Relaxed structures: C2/m Zn2V2O7(021) on P-3m1 ZrS2(0001)

2 cells of Zn2V2O7(021) on 7 of ZrS2(0001), with [100] along [1-100]; the film is strained by +2.9% and −3.6% in the plane and +1.0% along its normal. The learned potential PET-MAD placed the film on the substrate, for up to three pairs of terminations. DFT then relaxed up to 6 Å on each side of the interface, with the rest of the substrate held and the rest of the film rigid, and the same atoms of each slab alone.

The interface (84 O, 56 S, 24 V, 24 Zn and 28 Zr atoms), relaxed in r2SCAN+rVV10:
216
Lattice="0 6.3703 0 -12.8726 -3.1851 0 0 0 56" pbc="T T F"
S -11.035 -2.131 7.119
S -9.196 1.054 7.119
S -5.518 1.054 7.119
S -1.84 1.054 7.119
S -7.357 4.239 7.119
S -3.679 4.239 7.119
S -0.001 4.239 7.119
Zr -11.037 -0.012 8.558
Zr -7.359 -0.012 8.558
Zr -3.682 -0.012 8.558
Zr -9.198 3.173 8.558
Zr -5.521 3.173 8.558
Zr -1.843 3.173 8.558
Zr -0.004 6.358 8.558
S -9.195 -1.066 9.991
S -5.517 -1.066 9.991
S -11.034 2.119 9.991
S -7.356 2.119 9.991
S -3.678 2.119 9.991
S 0 2.119 9.991
S -1.839 5.305 9.991
S -11.034 -2.123 12.913
S -9.195 1.062 12.913
S -5.517 1.062 12.913
S -1.839 1.062 12.913
S -7.356 4.247 12.913
S -3.678 4.247 12.913
S 0 4.247 12.913
Zr -11.034 0 14.354
Zr -7.356 0 14.354
Zr -3.678 0 14.354
Zr 0 0 14.354
Zr -9.195 3.185 14.354
Zr -5.517 3.185 14.354
Zr -1.839 3.185 14.354
S -9.195 -1.062 15.795
S -5.517 -1.062 15.795
S -11.034 2.123 15.795
S -7.356 2.123 15.795
S -3.678 2.123 15.795
S 0 2.123 15.795
S -1.839 5.309 15.795
S -11.034 -2.123 18.77
S -9.195 1.062 18.77
S -5.517 1.062 18.77
S -1.839 1.062 18.77
S -7.356 4.247 18.77
S -3.678 4.247 18.77
S 0 4.247 18.77
Zr -11.034 0 20.211
Zr -7.356 0 20.211
Zr -3.678 0 20.211
Zr 0 0 20.211
Zr -9.195 3.185 20.211
Zr -5.517 3.185 20.211
Zr -1.839 3.185 20.211
S -9.195 -1.062 21.651
S -5.517 -1.062 21.651
S -11.034 2.123 21.651
S -7.356 2.123 21.651
S -3.678 2.123 21.651
S 0 2.123 21.651
S -1.839 5.309 21.651
S -0.047 4.298 24.544
S -11.031 -2.125 24.551
S -1.922 1.029 24.633
S -9.139 1.078 24.57
S -7.17 4.17 24.895
S -3.87 4.233 24.931
S -5.484 1.27 24.959
Zr -11.045 0.036 25.942
Zr -12.857 -3.145 26.013
Zr -9.2 3.221 26.022
Zr -1.855 3.204 25.968
Zr -7.367 0.004 26.063
Zr -3.686 0.02 26.21
Zr -5.513 3.169 26.863
S -12.87 -1.003 27.355
S -11.074 2.107 27.416
S -9.264 -1.034 27.469
S -1.744 5.301 27.625
S -5.565 -0.816 27.732
S -7.67 2.024 27.661
S -3.338 2.063 27.69
O -5.453 3.06 29.037
O -11.337 -1.97 29.296
Zn -1.649 5.658 30.391
O -3.543 -0.375 30.452
O -6.131 0.84 30.468
O -9.955 1.125 30.457
O -12.526 2.326 30.527
O -1.068 1.151 30.639
V -5.723 2.823 30.633
V -12.06 -2.11 30.679
Zn -8.097 0.914 30.733
O -7.51 2.763 30.997
O -12.192 -0.326 31.223
V -5.012 -0.289 31.22
O -5.769 4.554 31.201
V -11.426 1.175 31.263
Zn -2.276 2.369 31.363
O -4.251 2.381 31.474
Zn -8.797 4.006 31.504
O -10.694 -2.495 31.753
O -1.816 4.229 31.95
O -8.251 -0.559 32.057
O -4.86 0.07 32.894
O -11.255 1.514 32.939
O -2.32 2.094 33.443
Zn -4.327 1.904 33.611
O -8.722 3.732 33.569
Zn -10.797 3.417 33.677
V -1.894 4.349 33.69
V -8.331 -0.47 33.812
O -12.331 -1.697 33.993
O -1.412 -0.344 33.969
O -7.875 1.241 33.991
O -5.875 3.072 33.958
O -3.442 4.277 34.276
O -9.853 -0.536 34.44
V -1.08 1.308 34.44
Zn -5.086 -1.076 34.537
Zn -11.567 0.416 34.549
V -7.487 2.861 34.452
O -7.068 -1.12 34.835
O -0.703 3.604 34.769
O -4.453 0.803 35.325
O -10.89 2.396 35.325
O -1.308 1.385 36.126
O -7.745 2.977 36.126
O -11.539 0.207 36.619
O -5.103 4.984 36.619
Zn -7.125 -1.424 36.906
Zn -0.689 3.354 36.906
V -4.687 0.924 37.012
V -11.123 2.517 37.012
O -8.732 -0.289 37.132
O -2.295 4.489 37.132
O -10.732 -2.184 37.336
O -4.295 2.593 37.336
O -6.281 0.69 37.522
O -12.717 2.282 37.522
V -10.322 -0.518 37.648
V -3.886 4.26 37.648
Zn -1.442 0.244 37.749
Zn -7.878 1.836 37.749
O -3.462 0.206 38.034
O -9.899 1.799 38.034
O -0.819 2.22 38.536
O -7.256 3.812 38.536
O -10.547 -0.384 39.338
O -4.111 4.394 39.338
O -1.469 0.03 39.83
O -7.905 1.623 39.83
Zn -3.491 -0.007 40.117
Zn -9.928 1.585 40.117
V -1.053 2.341 40.223
V -7.489 3.933 40.223
O -5.098 1.127 40.344
O -11.534 2.72 40.344
O -7.098 -0.768 40.548
O -0.661 4.01 40.548
O -2.647 2.106 40.733
O -9.083 3.699 40.733
V -6.688 0.899 40.86
V -0.252 5.676 40.86
Zn -10.68 -1.525 40.961
Zn -4.244 3.253 40.961
O -12.701 -1.562 41.246
O -6.265 3.215 41.246
O -10.058 0.451 41.748
O -3.622 5.229 41.748
O -6.913 1.033 42.549
O -0.477 5.81 42.549
O -10.697 -1.773 43.044
O -4.261 3.005 43.044
Zn -12.696 -1.855 43.331
Zn -6.26 2.923 43.331
V -10.303 0.531 43.424
V -3.866 5.308 43.424
O -1.496 2.348 43.473
O -7.933 3.941 43.473
O -5.478 -1.235 43.904
O -11.914 0.357 43.904
O -3.51 0.595 43.874
O -9.946 2.187 43.874
V -3.029 2.278 44.069
V -9.465 3.871 44.069
Zn -6.994 -0.018 44.295
Zn -0.558 4.76 44.295
O -9.046 -0.27 44.365
O -2.609 4.508 44.365
O -0.056 0.239 44.977
O -6.492 1.831 44.977
O -3.114 2.389 45.815
O -9.55 3.982 45.815
O -7.132 -0.521 46.321
O -0.696 4.256 46.321
Zn -9.049 -0.572 46.438
Zn -2.613 4.206 46.438
V -12.798 -2.601 46.672
O -12.06 -1.094 46.742
V -6.362 2.177 46.672
O -5.623 3.683 46.742
Zn -3.274 0.871 47.028
Zn -9.71 2.463 47.028
O -10.288 0.639 47.094
O -3.851 5.417 47.094
V -5.716 -0.913 47.342
V -12.153 0.679 47.342
O -1.412 0.659 47.429
O -5.247 1.042 47.427
O -7.849 2.252 47.429
O -11.684 2.634 47.427
O -6.191 -1.116 48.825
O -12.628 0.476 48.825

The strained slab of C2/m Zn2V2O7(021) alone (84 O, 24 V and 24 Zn atoms), relaxed in r2SCAN+rVV10:
132
Lattice="0 6.3703 0 -12.8726 -3.1851 0 0 0 33.6" pbc="T T F"
O -11.622 -1.841 6.911
O -5.185 2.936 6.911
O -3.513 -0.426 8.32
O -6.128 0.77 8.318
O -9.949 1.167 8.32
O -12.564 2.363 8.318
V -12.093 -2.048 8.395
V -5.657 2.73 8.394
O -1.081 1.188 8.63
O -7.517 2.78 8.629
Zn -8.088 0.947 8.704
Zn -1.652 5.725 8.704
O -12.175 -0.275 9.009
O -5.739 4.502 9.009
V -5.005 -0.358 9.075
V -11.441 1.235 9.075
Zn -2.326 2.389 9.294
Zn -8.762 3.981 9.294
O -10.685 -2.457 9.412
O -4.249 2.32 9.412
O -8.251 -0.578 9.918
O -1.815 4.199 9.918
O -4.875 -0.016 10.768
O -11.311 1.576 10.768
Zn -4.378 1.842 11.45
O -2.327 2.094 11.371
Zn -10.814 3.435 11.45
O -8.764 3.687 11.371
V -8.35 -0.475 11.664
V -1.914 4.303 11.664
O -12.345 -1.725 11.817
O -5.909 3.052 11.817
O -7.886 1.222 11.864
O -1.449 5.999 11.864
O -9.888 -0.546 12.257
V -1.081 1.274 12.31
V -7.518 2.867 12.31
O -3.452 4.232 12.257
Zn -5.114 -1.115 12.406
Zn -11.55 0.478 12.406
O -7.112 -1.177 12.688
O -0.676 3.601 12.688
O -4.462 0.792 13.188
O -10.898 2.384 13.188
O -1.317 1.373 13.99
O -7.753 2.966 13.99
O -11.547 0.195 14.482
O -5.111 4.973 14.482
Zn -7.134 -1.435 14.769
Zn -0.698 3.343 14.769
V -4.696 0.913 14.876
V -11.132 2.505 14.876
O -8.74 -0.301 14.996
O -2.304 4.477 14.996
O -10.74 -2.196 15.2
O -4.304 2.582 15.2
O -6.29 0.678 15.386
O -12.726 2.271 15.386
V -10.331 -0.529 15.512
V -3.894 4.248 15.512
Zn -1.45 0.232 15.613
Zn -7.886 1.825 15.613
O -3.471 0.195 15.898
O -9.907 1.787 15.898
O -0.828 2.208 16.4
O -7.264 3.801 16.4
O -10.555 -0.395 17.201
O -4.119 4.382 17.201
O -1.477 0.019 17.694
O -7.913 1.611 17.694
Zn -3.5 -0.019 17.981
Zn -9.936 1.574 17.981
V -1.062 2.329 18.087
V -7.498 3.922 18.087
O -5.106 1.116 18.207
O -11.542 2.708 18.207
O -7.106 -0.779 18.411
O -0.67 3.998 18.411
O -2.656 2.095 18.597
O -9.092 3.687 18.597
V -6.696 0.887 18.724
V -0.26 5.665 18.724
Zn -10.689 -1.536 18.825
Zn -4.252 3.241 18.825
O -12.71 -1.574 19.11
O -6.273 3.204 19.11
O -10.066 0.44 19.611
O -3.63 5.217 19.611
O -6.921 1.021 20.413
O -0.485 5.799 20.413
O -10.705 -1.784 20.908
O -4.269 2.993 20.908
Zn -12.704 -1.866 21.194
Zn -6.268 2.912 21.194
V -10.311 0.519 21.288
O -1.505 2.337 21.336
O -7.941 3.929 21.336
V -3.875 5.297 21.288
O -3.518 0.583 21.737
O -9.955 2.176 21.737
O -5.486 -1.247 21.768
O -11.923 0.346 21.768
V -3.038 2.267 21.932
V -9.474 3.859 21.932
O -9.054 -0.282 22.229
Zn -7.003 -0.029 22.159
O -2.618 4.496 22.229
Zn -0.567 4.748 22.159
O -0.065 0.227 22.84
O -6.501 1.82 22.84
O -3.123 2.378 23.679
O -9.559 3.97 23.679
O -7.141 -0.533 24.184
O -0.704 4.245 24.184
Zn -9.058 -0.583 24.302
Zn -2.621 4.195 24.302
V -12.806 -2.613 24.536
V -6.37 2.165 24.536
O -12.068 -1.106 24.606
O -5.632 3.672 24.606
Zn -3.283 0.859 24.892
Zn -9.719 2.452 24.892
O -10.296 0.627 24.958
O -3.86 5.405 24.958
V -5.725 -0.925 25.206
V -12.161 0.668 25.206
O -1.421 0.648 25.293
O -5.256 1.03 25.291
O -7.857 2.24 25.293
O -11.692 2.623 25.291
O -6.2 -1.128 26.688
O -12.636 0.465 26.688
